Relaxed structures from a DFT study of one triplet O2 molecule in organosilicate glass (SiCOH) with two methyl groups to three Si (modelled as Si27C18O45H54)

They can include metastable forms, forms that only their symmetry keeps from distorting, and reference structures, such as a clean host or a free molecule. Many lattices were held, and may come from another functional. Learned potentials proposed many of the starting structures, and made any amorphous part.

A cell of the film (18 C, 54 H, 45 O and 27 Si atoms), relaxed in r2SCAN+rVV10:
144
Lattice="12.579 0.0609 0.2249 0.062 11.8359 0.0011 0.2299 -0.0009 12.4264" pbc="T T T"
O 0.953 9.641 0.156
H 7.386 8.223 0.305
O 8.181 11.223 0.292
O 12.009 0.081 0.382
H 2.936 4.277 0.413
C 6.52 8.886 0.402
Si 2.505 9.21 0.354
Si 4.356 11.756 0.484
H 9.072 5.962 0.695
O 3.359 10.525 0.764
O 3.65 1.299 1.035
Si 2.192 2.012 0.996
H 5.774 8.383 1.026
H 6.033 6.116 1.145
C 10.832 9.447 1.097
Si 12.327 10.497 1.116
C 2.366 3.82 1.226
Si 7.02 10.485 1.167
H 11.607 2.974 1.261
H 1.382 4.299 1.274
H 5.561 4.419 1.345
H 10.7 6.242 1.331
O 5.751 11.508 1.255
H 2.199 7.009 1.432
H 9.954 10.006 1.424
H 9.929 4.664 1.539
C 9.747 5.742 1.529
H 4.405 5.709 1.7
C 2.641 7.972 1.71
C 5.456 5.425 1.767
H 10.961 8.579 1.751
H 3.678 7.8 2.01
O 1.236 1.412 2.151
H 2.885 4.019 2.167
O 0.208 10.815 2.422
H 9.034 1.92 2.488
H 2.108 8.344 2.592
O 7.606 10.257 2.665
Si 0.44 0.407 3.122
Si 9.007 6.257 3.129
O 8.52 7.803 3.053
O 7.719 5.304 3.457
Si 6.088 5.424 3.491
H 8.456 0.721 3.642
C 8.855 1.735 3.554
O 11.633 1.192 3.75
Si 8.202 9.234 3.776
H 10.507 10.096 3.815
H 8.089 2.443 3.886
H 2.862 5.393 3.885
H 1.106 5.369 4.166
O 5.478 4.161 4.309
O 10.085 6.085 4.35
O 5.688 6.788 4.306
O 1.357 0.136 4.428
Si 10.418 1.976 4.481
O 10.802 3.565 4.553
C 9.726 9.895 4.554
C 2.085 5.409 4.655
O 7.046 8.972 4.909
H 9.546 10.811 5.122
H 5.029 1.286 5.16
O 1.974 2.582 5.18
H 2.166 6.371 5.173
H 10.113 9.14 5.247
Si 10.358 4.88 5.398
Si 6.391 7.621 5.512
H 6.711 1.649 5.579
Si 1.603 1.097 5.704
Si 5.331 3.62 5.85
C 5.669 1.821 5.867
Si 2.3 4.038 5.86
O 10.322 1.452 6.03
O 7.569 6.729 6.182
O 9.019 4.551 6.256
O 3.836 3.993 6.408
O 11.563 5.301 6.405
H 7.385 11.054 6.435
O 2.789 0.527 6.633
O 0.26 1.101 6.586
O 5.296 7.952 6.643
O 6.409 4.412 6.784
H 5.522 1.384 6.857
H 12.609 7.918 6.941
H 11.59 9.362 6.908
Si 7.753 5.303 6.96
O 1.258 4.219 7.112
O 4.084 10.166 7.228
Si 11.36 1.578 7.27
H 8.773 10.367 7.294
C 7.989 11.129 7.345
H 8.414 0.272 7.355
C 12.036 8.608 7.567
Si 12.254 4.509 7.668
Si 2.927 11.175 7.727
O 11.444 3.096 7.819
O 1.519 10.403 7.785
Si 4.861 8.901 7.87
H 11.22 8.046 8.031
O 10.848 0.559 8.41
Si 0.494 9.424 8.578
C 8.067 5.607 8.745
O 6.143 9.439 8.701
H 4.158 2.86 8.819
Si 6.936 10.867 8.816
O 5.809 0.263 8.938
H 8.887 6.321 8.872
O 3.892 8.075 8.851
H 7.179 6.038 9.219
O 3.279 11.758 9.195
H 8.327 4.685 9.274
C 12.086 5.404 9.258
H 12.595 6.37 9.265
H 2.489 5.455 9.456
H 11.032 5.557 9.509
O 1.343 8.402 9.516
O 12.111 10.403 9.746
Si 4.517 0.67 9.845
C 4.272 2.489 9.844
Si 11.419 11.856 9.853
H 12.53 4.787 10.047
Si 2.788 7.835 10.017
H 7.928 2.068 10.071
O 7.793 10.802 10.196
H 5.114 3.02 10.301
O 12.414 1.116 10.426
H 3.357 2.744 10.388
C 2.699 6.031 10.363
H 3.663 5.689 10.756
O 10.161 11.739 10.844
C 7.915 1.701 11.103
H 1.928 5.797 11.104
Si 8.586 11.797 11.21
O 4.787 0.057 11.323
O 3.262 8.642 11.35
H 6.89 1.774 11.478
H 8.535 2.369 11.71
H 6.321 9.033 11.831
Si 12.682 1.414 12.005
O 1.696 1.655 11.993
H 11.91 3.767 12.102
H 10.608 2.624 12.463
H 10.872 9.09 12.505
C 11.673 2.829 12.613

A cell of the film with one added O2 (18 C, 54 H, 47 O and 27 Si atoms, net moment 2 μB), relaxed in r2SCAN+rVV10:
146
Lattice="12.1381 -0.1756 0.0355 -0.1779 12.2876 0.3125 0.0369 0.3095 12.2571" pbc="T T T"
H 10.813 5.147 0.297
C 4.443 10.593 0.523
H 9.279 3.139 0.621
H 3.984 9.598 0.567
O 1.936 11.822 0.632
C 9.843 2.222 0.808
O 4.139 1.035 1.044
H 9.127 1.41 0.979
Si 10.669 9.319 0.995
H 5.444 10.531 0.957
O 7.118 4.544 1.084
O 4.648 6.826 1.22
Si 5.537 1.797 1.265
H 11.992 4.316 1.31
C 11.334 5.187 1.258
H 8.291 8.899 1.35
O 11.73 10.537 1.254
H 8.629 10.637 1.333
Si 0.143 6.915 1.438
Si 3.361 11.804 1.385
H 10.405 2.364 1.737
O 11.247 7.975 1.685
C 9.004 9.667 1.672
O 6.664 0.733 1.768
H 10.58 5.099 2.049
O 5.443 2.987 2.371
Si 6.545 4.19 2.59
O 1.075 6.749 2.758
Si 4.96 6.805 2.798
H 8.999 9.677 2.765
O 3.147 11.462 2.958
O 5.775 5.477 3.203
O 5.859 8.101 3.179
O 6.429 10.67 3.217
O 8.654 0.011 3.32
H 8.481 2.858 3.321
O 2.175 9.065 3.343
Si 6.875 12.216 3.429
H 11.479 11.855 3.514
O 3.577 6.829 3.63
C 7.902 3.699 3.716
Si 2.107 7.492 3.742
H 0.578 1.436 3.944
H 8.585 4.539 3.882
H 2.227 2.046 4.144
Si 5.874 9.426 4.097
Si 2.94 10.303 4.054
H 10.938 10.287 4.091
H 0.856 3.156 4.282
O 6.305 0.55 4.409
H 10.887 5.966 4.356
C 11.062 11.336 4.38
C 1.196 2.138 4.507
O 4.376 9.77 4.597
H 7.502 3.396 4.688
H 10.786 7.696 4.706
Si 9.455 12.03 4.921
C 10.899 6.706 5.162
H 11.799 11.357 5.189
O 1.6 7.357 5.262
O 2.126 10.847 5.331
O 9.765 1.169 5.378
O 6.812 9.219 5.393
H 10.028 6.528 5.802
O 4.19 0.138 5.913
O 8.741 10.947 5.904
Si 5.785 0.378 5.951
H 10.095 4.161 6.02
O 7.132 6.15 6.106
Si 0.323 6.788 6.098
Si 1.142 1.861 6.328
H 5.708 2.771 6.46
O 0.663 5.245 6.495
Si 7.443 10.213 6.537
H 3.78 5.544 6.729
Si 2.674 11.617 6.674
O 1.733 0.418 6.779
Si 10.179 1.849 6.801
C 6.135 1.884 6.942
C 9.674 3.615 6.869
H 8.59 3.754 6.865
O 6.332 11.349 6.914
O 11.782 1.748 6.985
O 2.029 3.031 7.038
H 7.206 2.033 7.092
O 6.795 5.944 7.266
O 0.205 7.702 7.43
Si 1.702 4.539 7.543
C 3.272 5.49 7.698
H 8.662 8.458 7.656
H 3.726 9.683 7.735
H 10.078 4.064 7.784
H 5.668 1.788 7.929
O 9.438 1.006 7.977
H 3.085 6.513 8.041
C 7.904 9.181 7.975
C 2.997 10.441 8.042
H 7.034 8.624 8.334
H 2.076 9.932 8.341
H 3.954 5.014 8.413
H 8.32 9.762 8.802
H 3.39 10.961 8.922
O 0.888 4.454 8.95
H 9.734 6.881 8.977
Si 12.048 7.718 9.041
O 11.766 9.31 9.258
Si 9.45 0.385 9.471
H 7.189 4.189 9.577
H 10.848 5.641 9.585
C 10.612 6.71 9.61
H 6.975 11.808 9.604
O 10.098 11.268 9.749
O 1.267 7.498 9.81
H 2.126 1.782 10.018
H 6.363 7.671 10.136
H 7.201 1.035 10.213
H 3.374 3.032 10.173
C 7.545 12.375 10.348
H 8.116 5.45 10.399
Si 11.231 10.317 10.389
O 10.2 1.421 10.466
Si 1.148 3.985 10.484
C 7.704 4.442 10.512
C 2.425 2.67 10.586
H 8.538 3.744 10.629
H 10.336 6.985 10.634
O 0.3 11.403 10.964
O 11.847 3.356 11.128
Si 1.871 6.899 11.178
O 3.453 7.215 11.175
C 6.207 7.918 11.19
O 1.628 5.307 11.309
H 5.973 8.984 11.26
H 7.533 11.813 11.289
H 2.612 2.372 11.621
O 5.211 5.29 11.62
O 10.603 9.45 11.622
Si 11.02 2.081 11.698
H 7.153 7.743 11.716
H 4.573 11.176 11.722
Si 6.516 4.35 11.908
Si 4.866 6.868 11.884
O 6.039 2.794 12.122
O 12.104 1.015 12.27
O 1.143 7.611 12.437
Si 0.437 12.011 12.473

A cell of the film with one added O2 (18 C, 54 H, 47 O and 27 Si atoms, net moment 2 μB), relaxed in r2SCAN+rVV10:
146
Lattice="12.1381 -0.1756 0.0355 -0.1779 12.2876 0.3125 0.0369 0.3095 12.2571" pbc="T T T"
H 10.764 5.231 0.265
C 4.469 10.566 0.525
H 4 9.575 0.57
O 1.975 11.826 0.589
H 9.312 3.133 0.676
C 9.899 2.228 0.853
O 4.189 1.018 1.012
Si 10.692 9.361 0.968
H 5.463 10.499 0.975
H 9.204 1.404 1.051
O 7.134 4.547 1.121
H 11.934 4.348 1.24
C 11.3 5.236 1.218
O 4.638 6.806 1.232
O 11.753 10.579 1.229
Si 5.583 1.775 1.263
H 8.313 8.945 1.308
H 8.655 10.682 1.314
Si 0.146 6.939 1.416
Si 3.389 11.796 1.362
O 2.055 3.281 1.594
C 9.026 9.706 1.643
O 11.272 8.017 1.655
O 6.704 0.708 1.77
H 10.486 2.388 1.764
O 2.755 4.271 1.77
H 10.556 5.15 2.018
O 5.47 2.955 2.379
Si 6.546 4.178 2.617
H 9.017 9.704 2.736
O 1.053 6.758 2.751
Si 4.943 6.786 2.81
O 3.148 11.469 2.936
O 5.745 5.451 3.223
O 5.851 8.077 3.192
O 6.451 10.642 3.216
O 2.174 9.07 3.321
O 8.665 -0.013 3.358
H 8.482 2.86 3.362
Si 6.891 12.19 3.437
O 3.555 6.824 3.632
H 11.485 11.798 3.569
Si 2.09 7.501 3.731
C 7.895 3.696 3.755
H 8.572 4.538 3.932
H 0.44 1.468 3.979
Si 2.938 10.31 4.032
H 2.112 2.02 4.132
Si 5.871 9.41 4.098
H 10.919 10.24 4.149
H 0.786 3.172 4.328
H 10.861 5.996 4.346
O 6.296 0.52 4.404
C 11.056 11.289 4.436
C 1.098 2.141 4.53
O 4.373 9.777 4.578
H 7.487 3.385 4.721
H 10.753 7.718 4.727
Si 9.454 12.001 4.968
C 10.875 6.722 5.165
O 1.575 7.384 5.249
H 11.79 11.303 5.248
O 2.121 10.854 5.307
O 9.766 1.14 5.424
O 6.794 9.204 5.405
H 10.011 6.528 5.809
O 4.174 0.149 5.908
Si 5.772 0.368 5.947
O 8.723 10.926 5.947
H 10.147 4.142 5.996
Si 0.309 6.795 6.085
Si 1.102 1.85 6.349
H 5.693 2.76 6.453
O 0.657 5.245 6.451
Si 7.412 10.195 6.559
H 3.774 5.524 6.699
Si 2.661 11.616 6.658
O 1.713 0.408 6.771
Si 10.163 1.852 6.836
C 9.694 3.629 6.848
H 8.614 3.797 6.82
C 6.138 1.877 6.925
O 6.302 11.337 6.922
H 7.211 2.033 7.049
O 2.005 3.025 7.032
O 11.762 1.725 7.056
O 0.203 7.688 7.432
Si 1.683 4.542 7.513
C 3.257 5.486 7.664
H 8.585 8.415 7.685
H 3.704 9.667 7.704
H 10.093 4.089 7.76
H 5.698 1.779 7.925
O 9.389 1.061 8.026
H 3.07 6.516 7.989
C 7.844 9.158 8.001
C 2.986 10.432 8.019
H 2.063 9.935 8.327
H 3.929 5.021 8.394
H 6.958 8.624 8.354
H 8.271 9.728 8.83
O 0.859 4.482 8.915
H 3.394 10.947 8.896
H 9.748 6.935 9.031
Si -0.069 7.913 9.006
O 11.793 9.335 9.233
Si 9.439 0.387 9.497
H 7.274 4.27 9.609
H 10.853 5.677 9.615
C 10.635 6.749 9.645
H 6.982 11.772 9.63
O 10.118 11.29 9.708
O 1.298 7.531 9.802
H 2.094 1.801 9.939
H 3.346 3.046 10.092
H 6.468 7.668 10.215
H 7.191 0.966 10.293
Si 1.128 3.999 10.445
Si 11.253 10.349 10.357
C 7.55 12.323 10.388
O 10.184 1.399 10.521
C 2.404 2.68 10.517
H 8.198 5.484 10.505
C 7.77 4.479 10.565
H 8.592 3.766 10.672
H 10.384 7.029 10.674
O 0.317 11.441 10.934
O 11.828 3.372 11.096
Si 1.892 6.904 11.163
O 3.481 7.192 11.167
O 1.618 5.316 11.269
C 6.246 7.906 11.258
H 6.006 8.972 11.322
H 7.561 11.726 11.307
H 2.607 2.365 11.543
O 5.24 5.274 11.638
O 10.626 9.489 11.596
Si 11.039 2.093 11.71
H 4.617 11.14 11.725
H 7.161 7.732 11.838
Si 6.557 4.352 11.936
Si 4.883 6.85 11.9
O 6.102 2.788 12.134
O 0.025 1.23 12.219
O 1.175 7.613 12.43
Si 0.471 12.04 12.444

A cell of the film with one added O2 (18 C, 54 H, 47 O and 27 Si atoms, net moment 2 μB), relaxed in r2SCAN+rVV10:
146
Lattice="12.1381 -0.1756 0.0355 -0.1779 12.2876 0.3125 0.0369 0.3095 12.2571" pbc="T T T"
O 12.065 0.639 0.176
O 1.194 7.193 0.21
H 10.852 5.12 0.348
H 3.998 9.565 0.425
C 4.452 10.564 0.418
Si 0.379 11.626 0.374
H 9.32 3.144 0.622
C 9.862 2.223 0.844
H 5.463 10.485 0.826
O 1.923 11.729 0.757
H 9.13 1.424 1.009
O 4.138 0.958 1.081
O 7.174 4.42 1.089
Si 10.747 9.165 1.192
Si 5.554 1.692 1.278
H 12.047 4.21 1.272
C 11.415 5.101 1.286
O 4.654 6.635 1.281
O 11.718 10.462 1.418
Si 3.4 11.71 1.396
Si 0.279 6.787 1.496
H 8.608 10.299 1.538
H 8.442 8.546 1.689
O 6.66 0.596 1.752
H 10.397 2.378 1.787
O 11.447 7.87 1.859
C 9.089 9.397 1.925
H 10.696 4.995 2.106
O 5.507 2.874 2.396
Si 6.634 4.054 2.604
O 1.246 6.538 2.778
Si 5.042 6.645 2.844
H 9.129 9.484 3.015
O 3.316 11.285 2.958
O 5.896 5.343 3.245
O 5.943 7.954 3.162
O 6.479 10.515 3.171
H 11.728 -0.032 3.309
H 8.526 2.656 3.336
O 2.316 8.886 3.32
Si 6.848 12.075 3.416
H 0.069 2.414 3.474
H 1.481 3.47 3.629
C 8.005 3.543 3.705
O 3.698 6.658 3.741
O 8.439 12.225 3.656
H 8.736 4.354 3.804
Si 2.227 7.33 3.778
H 11.179 10.564 3.928
Si 3.061 10.129 4.047
Si 5.969 9.276 4.084
C 0.595 3.095 4.152
O 6.193 0.343 4.376
H 12.08 3.775 4.391
H 10.912 6.202 4.395
C 11.147 11.564 4.366
O 4.483 9.602 4.628
H 7.627 3.311 4.706
H 10.819 7.906 4.853
Si 9.46 12.004 4.917
C 10.934 6.89 5.247
H 11.823 11.56 5.226
O 1.673 7.265 5.285
O 2.193 10.681 5.281
O 1.981 0.944 5.362
O 9.605 1.113 5.445
O 6.95 9.082 5.35
Si 1.08 2.24 5.711
O 8.892 10.791 5.845
H 10.065 6.675 5.879
Si 5.809 0.178 5.962
H 10.121 4.097 6.22
Si 0.358 6.911 6.172
Si 2.466 11.904 6.333
H 5.667 2.579 6.377
O 4.068 12.118 6.437
Si 7.589 10.069 6.495
O 11.919 1.592 6.616
O 1.986 3.201 6.665
O 0.54 5.39 6.715
Si 10.308 1.715 6.788
H 3.735 5.648 6.787
C 6.175 1.738 6.86
H 7.249 1.938 6.881
O 6.494 11.216 6.878
C 9.811 3.466 7.058
H 8.73 3.579 7.19
O 0.342 7.92 7.444
Si 1.682 4.545 7.523
H 9.009 8.534 7.707
C 3.249 5.482 7.755
H 5.815 1.675 7.892
C 8.073 9.052 7.94
H 0.63 11.42 7.858
O 9.829 0.78 8.021
H 10.308 3.848 7.957
O 4.426 8.961 8.033
C 1.715 11.527 7.961
H 3.077 6.459 8.217
H 7.308 8.3 8.155
H 3.945 4.925 8.394
H 2.097 10.597 8.39
H 1.902 12.335 8.676
H 8.245 9.651 8.838
O 0.978 4.139 8.93
H 9.901 6.712 8.879
Si 0 7.917 9.027
O 4.584 9.659 9.027
H 11.102 5.534 9.436
O 11.715 9.269 9.409
Si 9.532 0.32 9.54
C 10.781 6.577 9.516
H 7.021 11.913 9.492
H 7.234 4.113 9.582
O 1.363 7.531 9.833
C 7.73 0.257 9.901
H 7.282 1.255 9.876
O 9.975 11.116 10.053
H 2.254 1.643 10.275
H 3.485 2.921 10.328
H 6.464 7.691 10.271
H 8.203 5.312 10.445
O 10.271 1.353 10.546
Si 1.236 3.859 10.508
C 7.755 4.316 10.525
H 8.563 3.586 10.624
H 10.469 6.766 10.55
Si 11.185 10.204 10.597
C 2.532 2.588 10.755
O 0.244 11.331 11.126
O 11.945 3.259 11.194
O 1.682 5.26 11.206
Si 1.95 6.849 11.173
O 3.537 7.142 11.196
H 7.383 12.138 11.217
C 6.298 7.836 11.343
H 6.089 8.896 11.509
O 5.272 5.194 11.619
H 4.552 11.199 11.631
Si 11.071 2.025 11.783
H 2.702 2.388 11.815
O 10.657 9.27 11.824
Si 6.56 4.235 11.917
Si 4.927 6.762 11.938
H 7.231 7.591 11.863
O 6.051 2.69 12.133

A cell of the film with one added O2 (18 C, 54 H, 47 O and 27 Si atoms, net moment 2 μB), relaxed in r2SCAN+rVV10:
146
Lattice="12.1381 -0.1756 0.0355 -0.1779 12.2876 0.3125 0.0369 0.3095 12.2571" pbc="T T T"
H 10.841 5.148 0.287
C 4.505 10.612 0.509
H 4.051 9.614 0.562
O 1.996 11.834 0.573
H 9.307 3.125 0.672
C 9.899 2.227 0.866
O 4.188 1.056 1.011
Si 10.724 9.335 1.002
H 5.503 10.56 0.951
H 9.209 1.404 1.081
O 7.17 4.572 1.064
Si 5.577 1.829 1.246
C 11.366 5.191 1.246
O 4.634 6.817 1.184
H 12.023 4.32 1.3
O 11.806 10.538 1.251
Si 3.408 11.825 1.35
Si 0.181 6.916 1.418
H 8.337 8.967 1.356
H 8.72 10.696 1.38
O 11.292 7.979 1.677
C 9.069 9.708 1.696
O 6.698 0.788 1.8
H 10.486 2.407 1.772
H 10.615 5.107 2.04
O 5.454 3.047 2.318
Si 6.572 4.231 2.563
O 1.121 6.748 2.732
Si 4.979 6.843 2.754
H 9.065 9.694 2.789
O 3.164 11.485 2.92
O 5.867 8.16 3.089
O 5.82 5.533 3.169
O 6.442 10.72 3.222
H 8.477 2.87 3.327
O 2.175 9.088 3.313
O 8.66 0.046 3.375
H 11.453 11.82 3.544
Si 6.884 12.262 3.462
O 3.615 6.884 3.614
C 7.896 3.711 3.716
Si 2.131 7.516 3.72
H 8.582 4.541 3.916
H 1.789 1.814 3.989
Si 2.947 10.328 4.017
H 0.033 1.636 4.099
Si 5.88 9.45 4.056
H 10.911 10.265 4.16
H 0.776 3.225 4.335
H 10.91 5.981 4.329
O 6.3 0.586 4.44
O 3.341 4.064 4.353
C 11.045 11.319 4.426
C 0.895 2.152 4.524
O 4.382 9.789 4.561
H 7.461 3.398 4.671
H 10.797 7.713 4.664
O 4.185 3.375 4.909
Si 9.445 12.025 4.979
C 10.914 6.728 5.129
O 1.617 7.376 5.238
H 11.799 11.353 5.218
O 6.814 9.193 5.347
O 2.13 10.878 5.287
O 9.762 1.146 5.465
H 10.042 6.55 5.766
O 4.165 0.181 5.915
O 8.71 10.936 5.938
Si 5.767 0.369 5.975
H 10.101 4.146 6.065
Si 0.334 6.816 6.071
Si 1.042 1.867 6.343
O 0.659 5.27 6.47
Si 7.404 10.175 6.524
H 5.856 2.745 6.618
Si 2.645 11.646 6.641
O 1.677 0.427 6.726
H 3.778 5.551 6.73
H 8.552 3.759 6.84
Si 10.138 1.85 6.886
C 9.635 3.617 6.901
O 6.267 11.29 6.885
O 1.981 3.031 6.994
O 11.736 1.745 7.122
C 6.172 1.795 7.058
H 7.239 1.835 7.287
O 0.213 7.728 7.405
Si 1.682 4.54 7.516
H 8.616 8.417 7.641
C 3.261 5.473 7.691
H 3.69 9.72 7.727
H 9.995 4.081 7.827
H 5.636 1.678 8.008
C 7.842 9.126 7.955
C 2.949 10.472 8.016
O 9.373 1.031 8.063
H 3.071 6.488 8.055
H 6.969 8.553 8.279
H 2.024 9.959 8.293
H 3.934 4.982 8.404
H 8.231 9.695 8.803
O 0.864 4.453 8.921
H 3.316 10.997 8.904
H 9.744 6.909 8.972
Si -0.074 7.903 8.985
O 11.795 9.317 9.262
Si 9.427 0.352 9.531
H 7.28 4.183 9.567
H 10.855 5.654 9.552
C 10.627 6.724 9.591
O 10.102 11.254 9.736
H 6.967 11.744 9.661
O 1.284 7.486 9.779
H 2.111 1.771 9.977
H 3.354 3.028 10.115
H 6.411 7.686 10.136
H 7.181 0.934 10.33
H 8.163 5.481 10.384
Si 11.249 10.327 10.386
C 7.537 12.29 10.421
C 2.412 2.662 10.54
Si 1.129 3.973 10.451
C 7.776 4.465 10.504
O 10.176 1.36 10.554
H 8.627 3.791 10.643
H 10.366 6.99 10.622
O 0.309 11.434 10.948
O 11.831 3.334 11.096
Si 1.883 6.879 11.145
O 3.47 7.171 11.127
C 6.216 7.932 11.183
H 5.96 8.993 11.242
O 1.613 5.292 11.279
H 7.547 11.689 11.338
H 2.613 2.368 11.573
O 5.262 5.287 11.595
O 10.634 9.467 11.631
Si 11.036 2.067 11.73
H 7.149 7.778 11.738
H 4.639 11.184 11.707
Si 6.577 4.364 11.889
Si 4.882 6.858 11.852
O 6.112 2.803 12.102
O 12.152 1.027 12.292
O 1.174 7.604 12.408
Si 0.484 12.024 12.459

A cell of the film with one added O2 (18 C, 54 H, 47 O and 27 Si atoms, net moment 2 μB), relaxed in r2SCAN+rVV10:
146
Lattice="12.1381 -0.1756 0.0355 -0.1779 12.2876 0.3125 0.0369 0.3095 12.2571" pbc="T T T"
O 1.106 7.405 0.223
H 10.808 5.218 0.309
C 4.45 10.572 0.491
H 4.001 9.58 0.627
O 1.967 11.869 0.574
H 9.252 3.119 0.733
C 9.862 2.231 0.917
H 5.467 10.544 0.891
O 4.192 1.05 0.952
Si 10.674 9.408 0.953
H 9.191 1.398 1.149
O 7.118 4.596 1.08
Si 5.583 1.807 1.221
O 4.648 6.839 1.202
H 8.272 9.085 1.249
O 11.765 10.597 1.214
C 11.311 5.276 1.279
H 8.683 10.807 1.268
Si 3.395 11.828 1.321
H 11.966 4.406 1.361
Si 0.113 7.01 1.458
C 9.011 9.815 1.598
O 6.69 0.729 1.736
O 11.199 8.059 1.675
H 10.466 2.426 1.81
H 10.542 5.207 2.056
O 5.475 2.983 2.341
Si 6.537 4.218 2.576
H 8.985 9.807 2.69
Si 4.933 6.817 2.784
O 1.02 6.86 2.795
O 3.191 11.508 2.9
O 6.469 10.639 3.137
O 5.719 5.473 3.195
O 5.849 8.094 3.177
O 8.602 0.05 3.391
H 8.43 2.871 3.415
O 2.178 9.145 3.384
Si 6.845 12.196 3.401
H 11.445 12.042 3.466
O 3.542 6.874 3.596
C 7.906 3.785 3.712
H 8.635 4.603 3.746
Si 2.092 7.569 3.76
H 0.852 1.322 4.023
Si 2.983 10.391 4.036
H 10.969 10.42 3.951
Si 5.897 9.437 4.064
O 6.148 0.446 4.338
H 2.375 2.153 4.347
C 11.072 11.451 4.306
H 0.863 3.067 4.363
H 10.924 5.959 4.373
C 1.316 2.103 4.626
O 4.414 9.835 4.576
H 7.522 3.643 4.725
H 10.803 7.686 4.733
Si 9.464 12.055 4.939
H 11.831 11.439 5.094
C 10.928 6.694 5.183
O 1.618 7.41 5.288
O 2.205 11.014 5.296
O 9.741 1.169 5.444
O 6.849 9.241 5.351
H 10.063 6.503 5.824
Si 5.837 0.371 5.946
O 8.84 10.896 5.897
H 10.193 4.142 5.958
Si 0.355 6.796 6.115
O 4.257 0.155 6.16
H 7.36 2.216 6.311
Si 1.174 1.822 6.442
H 5.673 2.745 6.503
O 0.734 5.259 6.503
Si 7.509 10.197 6.509
C 6.386 1.941 6.72
Si 2.71 11.603 6.744
Si 10.194 1.867 6.848
O 1.778 0.39 6.916
C 9.795 3.661 6.855
H 8.722 3.864 6.911
H 3.837 5.484 6.876
O 6.443 11.37 6.892
O 11.788 1.669 7.035
O 2.004 3.018 7.181
O 0.218 7.702 7.449
Si 1.698 4.55 7.618
H 8.637 8.374 7.608
H 2.429 9.327 7.586
H 10.28 4.125 7.722
H 6.492 1.85 7.802
C 3.283 5.466 7.821
C 7.929 9.141 7.94
C 2.924 10.232 7.954
O 9.403 1.118 8.052
H 3.104 6.502 8.129
H 3.985 10.004 8.098
H 7.035 8.638 8.316
H 3.92 4.997 8.581
H 8.394 9.7 8.756
H 2.488 10.48 8.926
O 0.817 4.527 8.989
H 9.723 6.967 8.994
Si 12.044 7.782 9.047
O 11.777 9.382 9.212
O 4.187 0.285 9.377
O 4.736 1.379 9.394
Si 9.413 0.411 9.506
H 7.264 4.234 9.579
H 10.823 5.727 9.621
C 10.598 6.798 9.631
H 6.96 11.792 9.57
O 10.105 11.325 9.704
O 1.249 7.584 9.845
H 2.093 1.894 10.123
H 6.303 7.685 10.09
H 7.156 0.939 10.306
H 3.285 3.188 10.344
Si 11.247 10.389 10.345
H 8.117 5.547 10.402
C 7.52 12.311 10.356
Si 1.031 4.068 10.535
C 7.75 4.523 10.518
O 10.113 1.401 10.581
H 10.322 7.09 10.65
C 2.33 2.791 10.704
H 8.614 3.866 10.657
O 0.308 11.488 10.919
O 11.719 3.411 11.13
C 6.16 7.937 11.145
Si 1.822 6.965 11.215
O 3.417 7.189 11.184
H 5.91 8.999 11.211
H 7.532 11.671 11.246
O 1.473 5.397 11.366
O 5.216 5.297 11.604
O 10.63 9.518 11.582
H 2.473 2.5 11.748
H 7.116 7.781 11.657
H 4.535 11.076 11.672
Si 10.977 2.106 11.753
Si 6.546 4.391 11.896
Si 4.847 6.871 11.867
O 6.114 2.821 12.097
O 12.134 1.084 12.263
Si 0.463 12.077 12.434
